Relaxed structures from a DFT study of these cases:
- the reaction Si* + F* + Al(CH3)3(g) → Si(CH3)* + AlF(CH3)2(g) at a top Si atom (originally bonded to 3 N and 1 F) on β-Si3N4(0001) with 6.0 F and 6.0 NH per nm²
- a top Si atom (originally bonded to 3 N and 1 F) carrying 1 CH3 (the surface has 1 F fewer) on β-Si3N4(0001) with 6.0 F and 6.0 NH per nm²
- the reaction Si* + F* + CH4(g) → Si(CH3)* + HF(g) at a top Si atom (originally bonded to 3 N and 1 F) on β-Si3N4(0001) with 6.0 F and 6.0 NH per nm²

They can include metastable forms and reference structures, such as a clean host or a free molecule. Learned potentials proposed many of the starting structures, and made any amorphous part.

A slab (CF8H30N60Si45), relaxed in r2SCAN+rVV10 with the first 60 atoms held:
144
Lattice="13.1581 0 0 -6.5791 11.3953 0 0 0 27.5" pbc="T T F"
H 10.907 0.976 6
H 6.859 1.361 6
H 1.971 1.461 6
H 4.328 4.775 6
H 0.28 5.159 6
H 8.55 5.26 6
H -2.251 8.573 6
H 6.859 8.958 6
H 1.971 9.058 6
H 4.546 1.866 6.36
H -0.657 2.727 6.36
H 9.269 3.005 6.359
H -2.033 5.664 6.36
H 5.922 6.525 6.36
H 2.689 6.803 6.359
H 4.546 9.463 6.36
H -0.657 10.323 6.36
H -3.89 10.602 6.359
N 8.772 0 7.197
Si 10.487 0.212 7.197
Si 7.731 1.379 7.197
Si 1.52 2.207 7.197
N -0.203 2.392 7.197
N 4.609 2.426 7.197
N 8.752 2.779 7.197
N 2.193 3.798 7.197
Si 3.908 4.011 7.197
Si 1.152 5.177 7.197
Si 8.099 6.006 7.197
N -1.97 6.225 7.197
N 6.376 6.191 7.197
N 2.173 6.577 7.197
N -4.386 7.597 7.197
Si -2.672 7.809 7.197
Si 7.731 8.975 7.197
Si 1.52 9.804 7.197
N -0.203 9.989 7.197
N 4.609 10.023 7.197
N -4.406 10.375 7.197
N 4.386 0 8.649
N 10.985 1.02 8.649
N 1.97 1.372 8.649
N 6.783 1.406 8.649
Si 5.059 1.591 8.649
Si -1.152 2.42 8.649
Si 9.251 3.586 8.649
N -2.193 3.799 8.649
N 4.406 4.818 8.649
N 0.203 5.205 8.649
N 8.549 5.171 8.649
Si -1.52 5.389 8.649
Si 5.427 6.218 8.649
Si 2.672 7.384 8.649
N 4.386 7.597 8.649
N -2.173 8.617 8.649
N 1.97 8.969 8.649
N 6.782 9.003 8.649
Si 5.059 9.188 8.649
Si -1.152 10.017 8.649
Si -3.908 11.183 8.649
N 8.773 -0.001 10.103
Si 10.49 0.203 10.092
Si 7.739 1.383 10.09
Si 1.51 2.203 10.108
N -0.219 2.388 10.102
N 4.621 2.414 10.107
N 8.751 2.793 10.102
N 2.193 3.793 10.103
Si 3.907 4.001 10.091
Si 1.161 5.178 10.091
Si 8.088 6.01 10.092
N -1.962 6.214 10.103
N 6.361 6.189 10.103
N 2.178 6.589 10.102
N -4.386 7.598 10.107
Si -2.669 7.798 10.091
Si 7.741 8.985 10.091
Si 1.512 9.807 10.092
N -0.216 9.983 10.103
N 4.621 10.013 10.104
N -4.399 10.39 10.101
N 10.949 1.031 11.536
N 6.795 1.362 11.536
N 4.366 4.834 11.53
N 0.212 5.169 11.53
N 8.568 5.195 11.536
N -2.202 8.619 11.536
N 1.999 8.993 11.535
N 6.795 8.979 11.537
N 1.983 1.386 11.559
Si 5.079 1.587 11.571
Si -1.164 2.415 11.566
Si 9.24 3.602 11.566
Si -1.501 5.385 11.566
Si 5.415 6.205 11.568
Si 2.665 7.395 11.57
Si 5.076 9.187 11.57
Si -1.158 9.998 11.569
Si -3.911 11.199 11.567
N 10.956 3.802 11.661
N 4.387 7.599 11.674
N -2.189 11.391 11.676
N -0.155 2.385 12.936
N 4.635 2.511 12.942
N 8.686 2.742 12.943
N 6.436 6.155 12.945
N -1.962 6.292 12.947
N 2.104 6.536 12.94
N -0.136 9.944 12.945
N 4.617 10.099 12.946
N -4.437 10.314 12.941
Si 10.468 0.231 12.979
Si 7.733 1.345 12.976
Si 3.881 4.028 12.972
Si 1.152 5.131 12.972
Si 8.121 6.01 12.982
Si -2.69 7.816 12.977
Si 7.733 8.938 12.976
Si 1.551 9.81 12.979
Si 1.538 2.178 13.055
N 2.199 3.789 13.114
N 8.775 7.587 13.138
N 2.197 11.391 13.136
H -3.839 10.444 13.747
H 4.854 2.073 13.826
H -0.644 2.569 13.803
H 9.126 3.029 13.808
H -1.932 5.766 13.811
H 5.966 6.39 13.81
H 2.534 6.824 13.81
H 4.63 9.57 13.809
H -0.601 10.179 13.813
F -2.239 8.672 14.249
F 10.928 1.065 14.26
F 6.772 1.324 14.254
F 4.353 4.857 14.253
F 0.199 5.117 14.253
F 8.615 5.188 14.256
F 6.777 8.931 14.254
F 2.052 8.992 14.254
C 1.928 1.353 14.673
H 2.962 1.021 14.777
H 1.266 0.51 14.869
H 1.76 2.111 15.445

A slab (CF8H30N60Si45), relaxed in r2SCAN+rVV10 with the first 60 atoms held:
144
Lattice="13.1581 0 0 -6.5791 11.3953 0 0 0 27.5" pbc="T T F"
H 10.907 0.976 6
H 6.859 1.361 6
H 1.971 1.461 6
H 4.328 4.775 6
H 0.28 5.159 6
H 8.55 5.26 6
H -2.251 8.573 6
H 6.859 8.958 6
H 1.971 9.058 6
H 4.546 1.866 6.36
H -0.657 2.727 6.36
H 9.269 3.005 6.359
H -2.033 5.664 6.36
H 5.922 6.525 6.36
H 2.689 6.803 6.359
H 4.546 9.463 6.36
H -0.657 10.323 6.36
H -3.89 10.602 6.359
N 8.772 0 7.197
Si 10.487 0.212 7.197
Si 7.731 1.379 7.197
Si 1.52 2.207 7.197
N -0.203 2.392 7.197
N 4.609 2.426 7.197
N 8.752 2.779 7.197
N 2.193 3.798 7.197
Si 3.908 4.011 7.197
Si 1.152 5.177 7.197
Si 8.099 6.006 7.197
N -1.97 6.225 7.197
N 6.376 6.191 7.197
N 2.173 6.577 7.197
N -4.386 7.597 7.197
Si -2.672 7.809 7.197
Si 7.731 8.975 7.197
Si 1.52 9.804 7.197
N -0.203 9.989 7.197
N 4.609 10.023 7.197
N -4.406 10.375 7.197
N 4.386 0 8.649
N 10.985 1.02 8.649
N 1.97 1.372 8.649
N 6.783 1.406 8.649
Si 5.059 1.591 8.649
Si -1.152 2.42 8.649
Si 9.251 3.586 8.649
N -2.193 3.799 8.649
N 4.406 4.818 8.649
N 0.203 5.205 8.649
N 8.549 5.171 8.649
Si -1.52 5.389 8.649
Si 5.427 6.218 8.649
Si 2.672 7.384 8.649
N 4.386 7.597 8.649
N -2.173 8.617 8.649
N 1.97 8.969 8.649
N 6.782 9.003 8.649
Si 5.059 9.188 8.649
Si -1.152 10.017 8.649
Si -3.908 11.183 8.649
N 8.772 0 10.104
Si 10.489 0.204 10.092
Si 7.737 1.384 10.091
Si 1.511 2.201 10.113
N -0.217 2.386 10.103
N 4.619 2.413 10.106
N 8.751 2.793 10.102
N 2.194 3.792 10.103
Si 3.907 4 10.09
Si 1.161 5.178 10.09
Si 8.089 6.01 10.092
N -1.965 6.212 10.102
N 6.362 6.189 10.103
N 2.179 6.589 10.102
N -4.387 7.599 10.108
Si -2.67 7.797 10.09
Si 7.74 8.986 10.091
Si 1.512 9.808 10.091
N -0.216 9.983 10.103
N 4.62 10.013 10.104
N -4.4 10.392 10.1
N 10.948 1.031 11.536
N 6.791 1.366 11.536
N 4.371 4.831 11.529
N 0.209 5.173 11.527
N 8.569 5.194 11.536
N -2.201 8.615 11.536
N 2 8.996 11.533
N 6.793 8.981 11.537
N 1.983 1.384 11.569
Si 5.074 1.585 11.571
Si -1.16 2.41 11.568
Si 9.242 3.6 11.566
Si -1.503 5.383 11.565
Si 5.416 6.206 11.567
Si 2.665 7.398 11.568
Si 5.074 9.188 11.57
Si -1.158 9.996 11.569
Si -3.912 11.198 11.567
N 10.959 3.798 11.663
N 4.387 7.599 11.673
N -2.19 11.387 11.677
N -0.15 2.371 12.938
N 4.614 2.502 12.942
N 8.685 2.742 12.943
N 6.436 6.154 12.944
N -1.962 6.287 12.947
N 2.099 6.548 12.941
N -0.136 9.943 12.945
N 4.613 10.099 12.946
N -4.428 10.3 12.938
Si 10.466 0.232 12.979
Si 7.729 1.347 12.977
Si 3.877 4.031 12.969
Si 1.148 5.144 12.969
Si 8.121 6.006 12.983
Si -2.69 7.81 12.974
Si 7.73 8.931 12.974
Si 1.552 9.812 12.979
N 8.774 -0.001 13.135
Si 1.549 2.189 13.067
N 2.193 3.806 13.098
N 8.776 7.582 13.139
H -3.757 10.349 13.694
H 4.775 2.035 13.825
H -0.64 2.566 13.801
H 9.125 3.028 13.809
H -1.938 5.758 13.81
H 5.967 6.391 13.81
H 2.524 6.839 13.812
H 4.635 9.573 13.811
H -0.599 10.186 13.811
F -2.243 8.672 14.245
F 6.77 8.919 14.248
F 10.925 1.066 14.261
F 6.767 1.326 14.253
F 4.351 4.854 14.253
F 0.195 5.124 14.25
F 8.614 5.184 14.257
F 2.052 8.996 14.255
C 1.979 1.472 14.737
H 2.36 0.46 14.783
H 2.685 2.134 15.242
H 1.059 1.478 15.329
